Relaxed structures from a DFT study of these cases:
- an inhibitor layer of butanal (bound by butanal → C4H8O*) on amorphous MoO3 with 4.1 OH per nm² (a model of molybdenum's native oxide)
- a full inhibitor layer of butanal (bound by butanal → C4H8O*) on amorphous MoO3 with 4.1 OH per nm² (a model of molybdenum's native oxide)

They can include metastable forms and reference structures, such as a clean host or a free molecule. Learned potentials proposed many of the starting structures, and made any amorphous part.

A slab (C4H14Mo24O76), relaxed in r2SCAN+rVV10 with the first 43 atoms held:
118
Lattice="13 0 0 -6.5 11.2583 0 0 0 32.5" pbc="T T F"
O -2.151 4.494 6
O -0.95 9.185 7.229
O 8.567 1.091 7.396
Mo -2.117 4.834 7.626
O -1.539 6.527 7.747
O 6.435 5.624 7.984
O 9.152 5.327 8.115
O -0.499 4.087 8.322
O 10.257 3.019 8.43
O 5.813 8.746 8.506
O 2.169 2.164 8.592
O 3.189 4.625 8.637
Mo -1.074 8.255 8.609
O 0.763 7.199 8.722
Mo 8.963 1.84 8.828
O 2.924 8.847 8.979
O 7.749 3.328 9.081
Mo 7.602 5.463 9.164
O -2.623 8.65 9.317
O 4.824 2.537 9.488
Mo 2.947 3.269 9.6
O 0.022 9.267 9.84
O 9.829 0.616 9.915
O -0.38 1.605 9.937
O 7.693 7.056 9.885
Mo 1.635 8.255 9.87
Mo -0.291 3.282 9.985
O -5.095 9.765 10.029
O 7.378 1.193 10.089
Mo 6.277 8.704 10.109
O -2.503 11.09 10.23
Mo 6.331 2.698 10.397
O 1.331 3.843 10.587
O 6.424 4.612 10.554
O -1.199 6.78 10.633
O 5.244 7.024 10.683
O 5.21 9.742 10.908
Mo -3.538 9.984 10.949
O 9.081 5.018 10.977
O -1.529 3.874 11.064
O 2.178 7.141 11.236
O 3.85 4.557 11.278
O 2.118 9.838 11.312
O 3.035 2.05 11.45
Mo 9.024 0.251 11.623
O 9.064 2.451 11.706
Mo 4.907 5.763 11.886
O -2.714 8.588 11.975
O 5.969 2.444 12.055
Mo 9.672 4.037 12.279
Mo -1.507 7.234 12.258
O -4.087 10.901 12.348
O 7.129 8.269 12.353
O 10.318 0.196 12.672
O 7.531 0.507 12.843
O 0.16 7.746 12.765
O -2.128 5.744 12.935
O 0.859 2.054 13.041
Mo 2.753 1.694 13.133
O 6.131 5.131 13.09
O 3.918 6.671 13.074
Mo 1.953 7.086 13.217
O 11.107 3.074 13.467
O 4.569 0.713 13.598
O 8.627 4.403 13.628
O 3.354 3.076 13.876
O 1.484 5.613 13.88
Mo 6.283 1.167 13.981
Mo 7.075 8.385 14.087
Mo -0.529 2.264 14.259
O -1.879 8.001 14.434
O 2.214 8.232 14.459
O 6.557 2.859 14.62
O 5.674 9.299 14.63
O -4.49 9.127 14.748
O 12.003 0.729 14.928
O 2.17 0.751 14.898
Mo 6.714 4.746 14.907
O 7.131 6.729 14.852
H -2.232 10.7 14.909
H 2.856 9.566 15.082
O 6.58 0.241 15.344
O 3.313 10.375 15.442
O 0.032 3.255 15.538
O 5.288 4.937 15.739
H -0.812 4.784 15.791
O -2.445 10.355 15.8
H 8.485 6.876 15.941
O -1.555 5.389 16
Mo -2.449 8.349 16.022
O 7.965 4.65 16.224
O 10.195 2.983 16.307
Mo 4.916 10.38 16.313
O -3.633 6.831 16.373
Mo -4.351 11.05 16.413
O -6.07 10.628 16.648
Mo 9.892 4.609 16.697
O -1.163 8.091 17.044
O 4.879 8.946 17.181
H -0.456 2.537 17.356
O -3.796 9.299 17.374
O 11.079 0.389 17.547
O 2.523 0.889 17.613
H -4.492 8.784 17.794
O -0.283 1.932 18.094
O 9.972 4.678 18.378
C 11.559 1.353 18.541
H 10.725 2.058 18.62
H 3.782 10.385 19.636
H 6.162 11.182 19.644
C 11.828 0.609 19.827
C 4.116 11.124 20.369
H 9.788 0.57 20.5
H 12.18 1.352 20.549
H 5.228 9.706 21.574
C 4.421 10.433 21.691
H 3.548 9.903 22.072
H 4.734 11.154 22.45

A slab (C8H22Mo24O77), relaxed in r2SCAN+rVV10 with the first 43 atoms held:
131
Lattice="13 0 0 -6.5 11.2583 0 0 0 32.5" pbc="T T F"
O -2.151 4.494 6
O -0.95 9.185 7.229
O 8.567 1.091 7.396
Mo -2.117 4.834 7.626
O -1.539 6.527 7.747
O 6.435 5.624 7.984
O 9.152 5.327 8.115
O -0.499 4.087 8.322
O 10.257 3.019 8.43
O 5.813 8.746 8.506
O 2.169 2.164 8.592
O 3.189 4.625 8.637
Mo -1.074 8.255 8.609
O 0.763 7.199 8.722
Mo 8.963 1.84 8.828
O 2.924 8.847 8.979
O 7.749 3.328 9.081
Mo 7.602 5.463 9.164
O -2.623 8.65 9.317
O 4.824 2.537 9.488
Mo 2.947 3.269 9.6
O 0.022 9.267 9.84
O 9.829 0.616 9.915
O -0.38 1.605 9.937
O 7.693 7.056 9.885
Mo 1.635 8.255 9.87
Mo -0.291 3.282 9.985
O -5.095 9.765 10.029
O 7.378 1.193 10.089
Mo 6.277 8.704 10.109
O -2.503 11.09 10.23
Mo 6.331 2.698 10.397
O 1.331 3.843 10.587
O 6.424 4.612 10.554
O -1.199 6.78 10.633
O 5.244 7.024 10.683
O 5.21 9.742 10.908
Mo -3.538 9.984 10.949
O 9.081 5.018 10.977
O -1.529 3.874 11.064
O 2.178 7.141 11.236
O 3.85 4.557 11.278
O 2.118 9.838 11.312
O 3.055 2.057 11.447
Mo 9.015 0.252 11.612
O 9.061 2.451 11.661
Mo 4.912 5.759 11.887
O -2.717 8.584 11.972
O 5.976 2.452 12.061
Mo 9.673 4.021 12.265
Mo -1.509 7.23 12.256
O 7.118 8.316 12.349
O -4.075 10.919 12.343
O 10.317 0.204 12.645
O 7.532 0.521 12.85
O 0.157 7.719 12.767
O 0.893 2.153 13.01
O -2.142 5.751 12.96
Mo 2.766 1.718 13.133
O 6.126 5.135 13.107
O 3.912 6.653 13.078
Mo 1.954 7.042 13.221
O 11.052 3.008 13.471
O 4.58 0.719 13.615
O 8.601 4.35 13.599
O 3.405 3.088 13.869
O 1.471 5.559 13.859
Mo 6.293 1.187 13.985
Mo 7.108 8.366 14.093
Mo -0.543 2.185 14.189
O -1.844 8.102 14.413
O 2.182 8.162 14.487
O 12.041 0.572 14.675
O 6.578 2.876 14.653
O 5.653 9.075 14.706
O 7.391 6.663 14.751
O -4.497 9.21 14.751
O 2.132 0.803 14.883
Mo 6.824 4.758 14.892
H -2.253 10.838 14.927
H 2.864 9.602 15.039
O 3.225 10.466 15.343
O 6.589 0.264 15.351
H 8.856 6.696 15.549
O -0.167 3.044 15.615
O 5.417 5.043 15.736
O -2.462 10.46 15.812
Mo -2.43 8.476 15.986
O -3.421 6.785 16.224
O 8.079 4.661 16.259
Mo 4.791 10.568 16.333
Mo -4.428 11.071 16.39
H -1.484 3.728 16.46
O -6.139 10.697 16.6
H -0.29 6.052 16.67
O -1.149 8.235 17.027
O -2.085 4.153 17.114
H 1.685 7.572 17.133
H 0.566 4.627 17.234
O 10.969 0.696 17.285
O -3.854 9.289 17.325
O 4.698 9.242 17.371
H 1.157 10.298 17.351
H 8.46 1.555 17.492
O 2.439 0.893 17.616
C -0.06 5.463 17.562
H 2.614 6.139 17.571
H -4.543 8.732 17.713
Mo 9.037 5.356 17.797
C 1.949 6.913 17.963
C -1.329 4.863 18.102
H -0.29 10.798 18.223
C 0.74 10.452 18.347
H 7.027 1.961 18.445
O 8.062 6.555 18.44
C 8.052 1.586 18.509
O -2.291 5.816 18.532
H 10.484 1.79 18.573
C 0.699 6.301 18.583
H 2.514 7.501 18.687
O 8.632 3.921 18.805
H 0.711 9.486 18.851
H -1.142 4.199 18.955
H 0.045 7.088 18.966
C 8.069 0.194 19.139
H 2.602 11.1 19.212
C 8.879 2.55 19.335
O 10.21 2.298 19.369
H 0.972 5.67 19.437
H 7.69 0.266 20.165
H 8.509 2.645 20.36

A slab (C12H30Mo24O78), relaxed in r2SCAN+rVV10 with the first 43 atoms held:
144
Lattice="13 0 0 -6.5 11.2583 0 0 0 32.5" pbc="T T F"
O -2.151 4.494 6
O -0.95 9.185 7.229
O 8.567 1.091 7.396
Mo -2.117 4.834 7.626
O -1.539 6.527 7.747
O 6.435 5.624 7.984
O 9.152 5.327 8.115
O -0.499 4.087 8.322
O 10.257 3.019 8.43
O 5.813 8.746 8.506
O 2.169 2.164 8.592
O 3.189 4.625 8.637
Mo -1.074 8.255 8.609
O 0.763 7.199 8.722
Mo 8.963 1.84 8.828
O 2.924 8.847 8.979
O 7.749 3.328 9.081
Mo 7.602 5.463 9.164
O -2.623 8.65 9.317
O 4.824 2.537 9.488
Mo 2.947 3.269 9.6
O 0.022 9.267 9.84
O 9.829 0.616 9.915
O -0.38 1.605 9.937
O 7.693 7.056 9.885
Mo 1.635 8.255 9.87
Mo -0.291 3.282 9.985
O -5.095 9.765 10.029
O 7.378 1.193 10.089
Mo 6.277 8.704 10.109
O -2.503 11.09 10.23
Mo 6.331 2.698 10.397
O 1.331 3.843 10.587
O 6.424 4.612 10.554
O -1.199 6.78 10.633
O 5.244 7.024 10.683
O 5.21 9.742 10.908
Mo -3.538 9.984 10.949
O 9.081 5.018 10.977
O -1.529 3.874 11.064
O 2.178 7.141 11.236
O 3.85 4.557 11.278
O 2.118 9.838 11.312
O 3.049 2.05 11.435
Mo 9.032 0.249 11.615
O 9.117 2.443 11.666
Mo 4.915 5.758 11.889
O -2.722 8.571 11.974
O 6.001 2.476 12.066
Mo 9.689 4.034 12.261
Mo -1.52 7.219 12.265
O -4.073 10.904 12.34
O 7.048 8.314 12.363
O 10.328 0.182 12.661
O 7.572 0.555 12.849
O 0.139 7.725 12.785
O 0.847 2.041 12.915
O -2.125 5.712 12.944
Mo 2.787 1.713 13.135
O 6.122 5.131 13.105
O 3.914 6.666 13.074
Mo 1.965 7.093 13.205
O 4.608 0.785 13.55
O 11.105 2.989 13.522
O 8.616 4.321 13.601
O 3.323 3.137 13.846
O 1.504 5.639 13.919
Mo 6.317 1.224 13.975
Mo -0.513 2.074 14.134
Mo 7.054 8.366 14.106
O 2.235 8.287 14.398
O -1.951 8.021 14.474
O 11.96 0.466 14.704
O 6.58 2.89 14.671
O 7.409 6.655 14.724
O -4.569 9.254 14.69
H -2.243 10.788 14.729
O 2.17 0.8 14.812
O 5.599 9.071 14.751
Mo 6.829 4.792 14.911
H 2.946 9.521 15.085
O 6.6 0.268 15.323
O 0 2.901 15.525
O 3.278 10.278 15.644
O -2.419 10.484 15.641
O 5.412 5.065 15.743
H -1.452 3.888 15.836
H 8.668 6.793 15.761
Mo -2.499 8.523 16.051
O -1.844 4.65 16.295
O 8.059 4.679 16.271
H -0.087 6.511 16.257
Mo 4.933 10.651 16.321
O -3.586 6.873 16.413
Mo -4.322 11.084 16.382
H 0.872 5.059 16.463
O -6.098 10.826 16.588
C 0.218 5.761 16.988
H 2.76 6.846 16.996
H 1.57 8.146 16.996
O -1.211 8.31 17.093
O -3.842 9.424 17.201
O 11.024 0.728 17.274
H 7.759 8.453 17.343
C -0.998 4.985 17.41
O 6.93 7.928 17.396
O 2.598 0.955 17.547
H 8.45 1.057 17.56
C 2.027 7.371 17.615
O 5.07 9.296 17.551
Mo 9.356 5.162 17.667
H 0.263 10.386 17.785
H 7.182 2.242 17.868
H -0.737 4.064 17.953
H 5.467 0.29 18.052
O 9.472 3.41 18.143
C 0.96 6.422 18.143
O -1.918 5.69 18.224
C 6.086 8.571 18.282
C 7.919 1.593 18.354
H 2.559 7.864 18.428
H 4.778 6.925 18.566
C -0.253 10.968 18.551
H 1.409 5.655 18.782
H 0.249 6.978 18.759
O 8.445 5.779 18.915
H 6.632 9.332 18.855
H 10.378 1.247 18.973
C 8.914 2.456 19.104
C 5.384 7.589 19.19
H -0.74 10.269 19.232
C 7.222 0.612 19.293
H 6.166 6.977 19.648
O 9.963 1.783 19.671
H 7.979 0.007 19.801
H 3.828 8.948 19.795
H 8.441 3.053 19.891
H 6.698 1.172 20.075
C 4.542 8.264 20.264
H 3.124 6.645 20.522
H 5.191 8.884 20.892
C 3.8 7.253 21.128
H 4.498 6.576 21.624
H 3.207 7.747 21.898

A slab (C16H38Mo24O79), relaxed in r2SCAN+rVV10 with the first 43 atoms held:
157
Lattice="13 0 0 -6.5 11.2583 0 0 0 32.5" pbc="T T F"
O -2.151 4.494 6
O -0.95 9.185 7.229
O 8.567 1.091 7.396
Mo -2.117 4.834 7.626
O -1.539 6.527 7.747
O 6.435 5.624 7.984
O 9.152 5.327 8.115
O -0.499 4.087 8.322
O 10.257 3.019 8.43
O 5.813 8.746 8.506
O 2.169 2.164 8.592
O 3.189 4.625 8.637
Mo -1.074 8.255 8.609
O 0.763 7.199 8.722
Mo 8.963 1.84 8.828
O 2.924 8.847 8.979
O 7.749 3.328 9.081
Mo 7.602 5.463 9.164
O -2.623 8.65 9.317
O 4.824 2.537 9.488
Mo 2.947 3.269 9.6
O 0.022 9.267 9.84
O 9.829 0.616 9.915
O -0.38 1.605 9.937
O 7.693 7.056 9.885
Mo 1.635 8.255 9.87
Mo -0.291 3.282 9.985
O -5.095 9.765 10.029
O 7.378 1.193 10.089
Mo 6.277 8.704 10.109
O -2.503 11.09 10.23
Mo 6.331 2.698 10.397
O 1.331 3.843 10.587
O 6.424 4.612 10.554
O -1.199 6.78 10.633
O 5.244 7.024 10.683
O 5.21 9.742 10.908
Mo -3.538 9.984 10.949
O 9.081 5.018 10.977
O -1.529 3.874 11.064
O 2.178 7.141 11.236
O 3.85 4.557 11.278
O 2.118 9.838 11.312
O 3.022 2.054 11.428
Mo 9.027 0.25 11.624
O 9.121 2.45 11.747
Mo 4.919 5.748 11.884
O -2.675 8.603 12.009
O 6.021 2.488 12.062
Mo 9.678 4.065 12.289
Mo -1.509 7.209 12.269
O 7.06 8.302 12.392
O -4.055 10.88 12.363
O 10.327 0.189 12.67
O 7.538 0.512 12.822
O 0.14 7.724 12.799
O 0.777 1.894 12.927
O -2.093 5.679 12.91
Mo 2.75 1.73 13.123
O 6.079 5.02 13.079
O 3.911 6.647 13.083
Mo 1.948 6.989 13.189
O 4.58 0.957 13.53
O 11.12 3.151 13.642
O 8.613 4.44 13.618
O 1.433 5.465 13.684
O 3.118 3.199 13.844
Mo 6.318 1.204 13.984
Mo 7.028 8.373 14.139
Mo -0.527 2.126 14.194
H -2.535 10.257 14.225
O -2.014 7.718 14.541
O 2.148 8.02 14.543
O 6.76 2.833 14.649
O 2.196 0.724 14.818
O 6.903 6.675 14.789
O -4.459 8.93 14.758
O 5.728 9.368 14.765
O 11.794 0.642 14.898
Mo 6.742 4.768 14.91
H 2.809 9.377 15.024
H -2.037 4.346 15.214
O -2.302 10.256 15.164
O 6.588 0.21 15.303
O 0.195 2.943 15.478
O 3.177 10.18 15.487
O 5.284 4.73 15.715
H 0.3 5.281 15.66
H 2.625 4.803 15.939
O -2.208 4.9 15.998
Mo -2.556 8.476 16.007
O 7.935 4.812 16.303
Mo 4.753 10.589 16.32
Mo 2.92 0.286 16.427
O 4.301 1.198 16.725
C 0.082 5.533 16.698
H 2.722 6.398 16.691
H -0.051 6.613 16.754
O -3.787 7.118 16.832
C 2.575 5.332 16.891
C -1.203 4.84 17.037
O -1.234 8.375 17.034
O 6.626 10.91 16.999
H 8.287 1.21 17.083
H 8.329 7.51 17.079
O -3.565 9.867 17.174
H -1.037 3.786 17.298
O 4.785 9.023 17.344
H 7.29 9.255 17.292
O 10.684 0.525 17.38
O 6.984 8.33 17.411
H 6.932 2.255 17.493
H 3.409 4.981 17.497
O 1.754 1.137 17.609
C 1.243 5.063 17.571
H 1.583 10.068 17.64
H -0.214 1.567 17.666
H 1.155 3.984 17.739
Mo 9.251 5.148 17.68
H 5.182 6.413 17.742
C 0.44 0.712 17.875
C 7.677 1.573 17.915
O 9.281 3.359 18.019
H 6.057 0.197 18.063
O -1.931 5.427 18.098
C 5.786 8.414 18.149
C 6.98 0.395 18.61
H 1.195 5.542 18.554
C 5.339 7.056 18.614
C 1.302 10.371 18.652
H 9.961 1.107 18.922
C 8.557 2.376 18.852
H 3.22 7.365 18.853
O 8.409 5.691 19.018
H 5.944 9.079 19.006
H 0.718 9.557 19.087
H 6.168 6.636 19.192
H 2.213 10.479 19.244
C 0.359 0.293 19.337
H -0.215 3.103 19.381
C 4.084 7.133 19.48
H -5.488 10.68 19.456
H 5.828 11.236 19.532
H 6.682 0.69 19.623
O 9.49 1.672 19.561
H 7.979 2.969 19.57
H 3.75 4.988 19.611
H 1.777 1.724 20.079
H 4.186 7.971 20.181
C 0.763 1.393 20.318
C -0.19 2.582 20.341
C 3.843 5.853 20.27
H -1.211 2.272 20.572
H 2.928 5.92 20.86
H 4.671 5.658 20.955
H 0.12 3.312 21.089
H 0.809 0.949 21.316

A slab (C20H46Mo24O80), relaxed in r2SCAN+rVV10 with the first 43 atoms held:
170
Lattice="13 0 0 -6.5 11.2583 0 0 0 32.5" pbc="T T F"
O -2.151 4.494 6
O -0.95 9.185 7.229
O 8.567 1.091 7.396
Mo -2.117 4.834 7.626
O -1.539 6.527 7.747
O 6.435 5.624 7.984
O 9.152 5.327 8.115
O -0.499 4.087 8.322
O 10.257 3.019 8.43
O 5.813 8.746 8.506
O 2.169 2.164 8.592
O 3.189 4.625 8.637
Mo -1.074 8.255 8.609
O 0.763 7.199 8.722
Mo 8.963 1.84 8.828
O 2.924 8.847 8.979
O 7.749 3.328 9.081
Mo 7.602 5.463 9.164
O -2.623 8.65 9.317
O 4.824 2.537 9.488
Mo 2.947 3.269 9.6
O 0.022 9.267 9.84
O 9.829 0.616 9.915
O -0.38 1.605 9.937
O 7.693 7.056 9.885
Mo 1.635 8.255 9.87
Mo -0.291 3.282 9.985
O -5.095 9.765 10.029
O 7.378 1.193 10.089
Mo 6.277 8.704 10.109
O -2.503 11.09 10.23
Mo 6.331 2.698 10.397
O 1.331 3.843 10.587
O 6.424 4.612 10.554
O -1.199 6.78 10.633
O 5.244 7.024 10.683
O 5.21 9.742 10.908
Mo -3.538 9.984 10.949
O 9.081 5.018 10.977
O -1.529 3.874 11.064
O 2.178 7.141 11.236
O 3.85 4.557 11.278
O 2.118 9.838 11.312
O 3.041 2.037 11.426
Mo 9.014 0.25 11.623
O 9.07 2.463 11.745
Mo 4.913 5.751 11.894
O -2.724 8.57 11.942
O 5.972 2.442 12.052
Mo 9.673 4.058 12.287
Mo -1.503 7.241 12.261
O -4.056 10.876 12.373
O 7.05 8.371 12.569
O 10.305 0.204 12.683
O 0.167 7.76 12.74
O 7.516 0.494 12.824
O 0.785 1.845 12.878
O -2.117 5.748 12.966
Mo 2.738 1.688 13.107
O 6.072 5.009 13.08
O 3.917 6.657 13.085
Mo 1.97 7.115 13.202
O 11.119 3.151 13.509
O 4.539 0.838 13.614
O 8.622 4.468 13.624
O 3.135 3.154 13.82
Mo 6.3 1.188 13.987
O 1.473 5.692 13.956
Mo -0.507 2.215 14.133
O -1.872 8.058 14.335
Mo 7.076 8.436 14.31
O 2.25 8.332 14.366
O 6.751 2.816 14.605
O 6.935 6.648 14.807
O -4.349 8.923 14.841
O 2.139 0.83 14.934
Mo 6.765 4.781 14.906
O 5.841 9.541 14.878
H -2.401 10.804 14.851
O 11.799 0.827 14.989
H 2.965 9.576 14.981
H -3.383 6.278 15.243
O 6.568 0.206 15.321
O 0.258 3.196 15.266
O 3.287 10.307 15.574
H -1.589 4.416 15.736
O 5.32 4.699 15.733
O -2.492 10.514 15.782
Mo -2.361 8.543 15.942
O -3.203 6.641 16.123
O 8.038 4.72 16.259
H -0.272 6.241 16.287
Mo 4.829 10.781 16.438
Mo 2.761 0.852 16.636
O 4.054 1.914 16.624
O -1.913 4.161 16.613
H 0.766 4.86 16.613
O -0.925 8.458 16.806
H 1.525 7.936 16.865
H 2.592 6.538 16.953
O 0.156 0.064 17.094
C 0.078 5.569 17.076
O 6.975 8.158 17.114
H 8.135 1.597 17.176
H 7.894 8.44 17.331
H 4.601 6.552 17.435
O 10.613 0.652 17.484
O 1.487 1.879 17.534
C 1.929 7.18 17.538
O 5.008 9.257 17.479
H -0.525 1.958 17.559
C -1.087 4.795 17.623
O -3.486 8.772 17.565
H 1.498 10.407 17.572
H 6.786 2.616 17.68
Mo 9.255 5.252 17.667
H 5.895 0.478 17.847
C 0.256 1.246 17.854
H 6.125 5.841 17.882
C 7.498 1.861 18.027
C 6.123 8.647 18.109
O -3.52 10.984 18.132
C 0.805 6.362 18.155
H -0.766 4.004 18.309
O -2.004 5.607 18.323
C 5.221 6.289 18.294
H 2.527 7.69 18.295
C 6.739 0.624 18.525
O 9.005 3.669 18.496
C -3.044 9.716 18.506
H -1.945 9.76 18.497
H 4.236 4.384 18.596
O 8.421 6.315 18.639
C 1.07 10.605 18.557
H 0.101 7.019 18.672
H 6.634 9.443 18.666
H 0.45 9.744 18.817
H 9.794 1.258 18.92
H 1.204 5.665 18.902
C 5.607 7.558 19.037
C 8.358 2.5 19.101
C 4.501 5.276 19.169
C 0.199 0.957 19.347
H 1.883 10.661 19.283
H 12.311 0.341 19.523
H 6.309 0.832 19.513
H 1.075 0.356 19.605
O 9.334 1.718 19.65
H 3.581 5.694 19.585
H 4.754 7.967 19.587
H 6.391 7.341 19.769
H -2.572 7.442 19.785
H -4.583 9.064 19.835
H 0.951 2.885 19.936
H 7.758 2.906 19.922
C -3.531 9.362 19.9
H -0.806 2.737 20.008
H 5.129 4.964 20.009
C 0.133 2.21 20.21
C -2.695 8.245 20.514
H -3.481 10.261 20.521
H -1.69 8.628 20.723
H 8.701 7.256 21.575
C 0.207 1.878 21.695
C -3.32 7.692 21.786
H 1.142 1.368 21.934
H -0.617 1.223 21.987
H -2.697 6.914 22.23
H 0.149 2.778 22.308
H -3.459 8.477 22.534

A slab (C28H62Mo24O82), relaxed in r2SCAN+rVV10 with the first 43 atoms held:
196
Lattice="13 0 0 -6.5 11.2583 0 0 0 32.5" pbc="T T F"
O -2.151 4.494 6
O -0.95 9.185 7.229
O 8.567 1.091 7.396
Mo -2.117 4.834 7.626
O -1.539 6.527 7.747
O 6.435 5.624 7.984
O 9.152 5.327 8.115
O -0.499 4.087 8.322
O 10.257 3.019 8.43
O 5.813 8.746 8.506
O 2.169 2.164 8.592
O 3.189 4.625 8.637
Mo -1.074 8.255 8.609
O 0.763 7.199 8.722
Mo 8.963 1.84 8.828
O 2.924 8.847 8.979
O 7.749 3.328 9.081
Mo 7.602 5.463 9.164
O -2.623 8.65 9.317
O 4.824 2.537 9.488
Mo 2.947 3.269 9.6
O 0.022 9.267 9.84
O 9.829 0.616 9.915
O -0.38 1.605 9.937
O 7.693 7.056 9.885
Mo 1.635 8.255 9.87
Mo -0.291 3.282 9.985
O -5.095 9.765 10.029
O 7.378 1.193 10.089
Mo 6.277 8.704 10.109
O -2.503 11.09 10.23
Mo 6.331 2.698 10.397
O 1.331 3.843 10.587
O 6.424 4.612 10.554
O -1.199 6.78 10.633
O 5.244 7.024 10.683
O 5.21 9.742 10.908
Mo -3.538 9.984 10.949
O 9.081 5.018 10.977
O -1.529 3.874 11.064
O 2.178 7.141 11.236
O 3.85 4.557 11.278
O 2.118 9.838 11.312
O 3.039 2.041 11.422
Mo 9.002 0.254 11.624
O 9.038 2.459 11.748
Mo 4.889 5.761 11.899
O 5.97 2.442 12.05
O -2.756 8.541 11.956
Mo 9.649 4.06 12.299
Mo -1.515 7.221 12.265
O -4.058 10.881 12.364
O 10.281 0.202 12.697
O 0.156 7.821 12.713
O 7.489 0.455 12.823
O 0.822 1.986 12.945
O -2.069 5.688 12.93
Mo 2.796 1.742 13.123
O 6.069 4.997 13.082
O 3.914 6.666 13.074
O 7.149 8.402 13.086
Mo 1.95 7.266 13.204
O 11.065 2.976 13.5
O 4.537 0.855 13.594
O 8.597 4.484 13.612
O 3.207 3.227 13.787
Mo 6.301 1.149 14.006
O 1.527 5.909 14.117
Mo -0.519 2.17 14.168
O 2.391 8.553 14.222
O -1.808 7.913 14.349
O 6.842 2.755 14.585
H -2.602 10.391 14.724
Mo 7.172 8.272 14.792
O 12.004 0.611 14.889
O 2.188 0.894 14.912
Mo 6.551 4.748 14.92
H 4.252 8.754 14.992
O 6.377 6.561 15.12
O 5.173 9.049 15.115
O -4.221 7.762 15.216
O 6.55 0.158 15.345
O 0.051 3.17 15.427
O 7.231 9.912 15.626
O 5.148 4.309 15.703
O -2.717 10.158 15.659
Mo -2.155 8.236 16.032
H -3.23 5.91 16.126
H 3.636 6.156 16.113
O 7.916 4.69 16.243
H 8.88 2.91 16.335
H 2.892 7.735 16.367
O 3.605 10.302 16.405
Mo 5.51 10.559 16.43
O 4.268 1.593 16.522
Mo 2.829 0.742 16.601
H 1.547 4.842 16.632
O -2.502 6.288 16.649
H 0.755 6.411 16.553
H -0.441 3.987 16.719
O -0.62 8.403 16.689
H 9.09 0.786 16.759
C 3.383 6.901 16.87
C 8.407 3.629 17.02
O 0.498 0.344 17.207
H 6.666 2.409 17.177
C 1.224 5.698 17.234
C 9.779 0.094 17.271
H 4.31 7.271 17.308
O 11.044 0.68 17.471
O 1.875 2.016 17.648
O -0.699 4.241 17.643
O 7.255 7.773 17.594
H 8.229 7.871 17.596
H 1.595 9.267 17.601
O -3.116 8.659 17.715
H -0.151 2.184 17.897
C 7.312 2.979 17.853
O 9.406 4.143 17.863
C 2.445 6.309 17.91
O 5.671 9.373 17.869
H 5.949 4.636 17.971
H 0.633 10.672 17.964
C 0.637 1.452 18.065
O -3.433 10.87 18.082
C 0.197 5.201 18.21
H -1.618 9.972 18.201
C 1.422 10.026 18.366
H 7.788 2.244 18.513
H 2.956 5.53 18.491
C 6.81 8.798 18.459
H -5.419 9.577 18.513
C -2.667 9.753 18.451
Mo -2.414 5.386 18.611
H 2.131 7.08 18.62
C 2.697 10.83 18.571
C 6.477 3.972 18.658
O -0.697 6.196 18.702
H 4.797 2.636 18.948
H 3.468 10.211 19.042
H 0.662 4.741 19.094
H 9.02 0.421 19.239
H 5.425 6.531 19.166
H 7.129 4.617 19.255
O -3.39 6.546 19.317
H 10.485 2.042 19.373
C 0.676 1.022 19.521
C 5.466 3.259 19.547
H 0.11 8.708 19.482
H 1.432 0.243 19.637
H 4.375 7.874 19.565
H -0.302 0.584 19.741
C 0.966 9.362 19.658
C 6.464 8.281 19.844
C 5.272 7.337 19.888
C -2.785 9.558 19.951
H 4.855 3.976 20.099
O -2.029 4.291 20.065
H 1.766 8.747 20.08
H 7.361 7.775 20.22
H -2.177 8.688 20.216
H -3.82 9.315 20.208
O 10.744 2.019 20.306
H 1.941 2.596 20.256
H 5.962 2.612 20.277
H 0.221 2.966 20.306
H 8.433 3.362 20.31
H -1.34 11.11 20.302
H 0.693 10.098 20.418
H 3.507 0.366 20.523
C 0.954 2.173 20.476
H 6.284 9.147 20.492
C -2.307 10.793 20.709
C 10.478 3.256 20.897
H 7.558 1.107 21.13
C 9.015 3.51 21.222
H 4.163 6.123 21.308
C 5.052 6.756 21.278
H 8.929 4.569 21.489
H 5.906 6.148 21.59
H 9.155 0.679 21.734
H 11.083 3.278 21.812
C 0.887 1.717 21.927
C 8.227 1.186 21.992
H 4.922 7.547 22.021
H 1.614 0.924 22.123
H -0.105 1.319 22.157
C -2.178 10.543 22.204
C 8.458 2.648 22.355
H -1.44 9.763 22.407
H 1.095 2.536 22.618
H -3.13 10.215 22.631
H 4.632 0.187 22.734
H 7.508 3.091 22.669
H 7.76 0.649 22.82
H 9.124 2.718 23.223
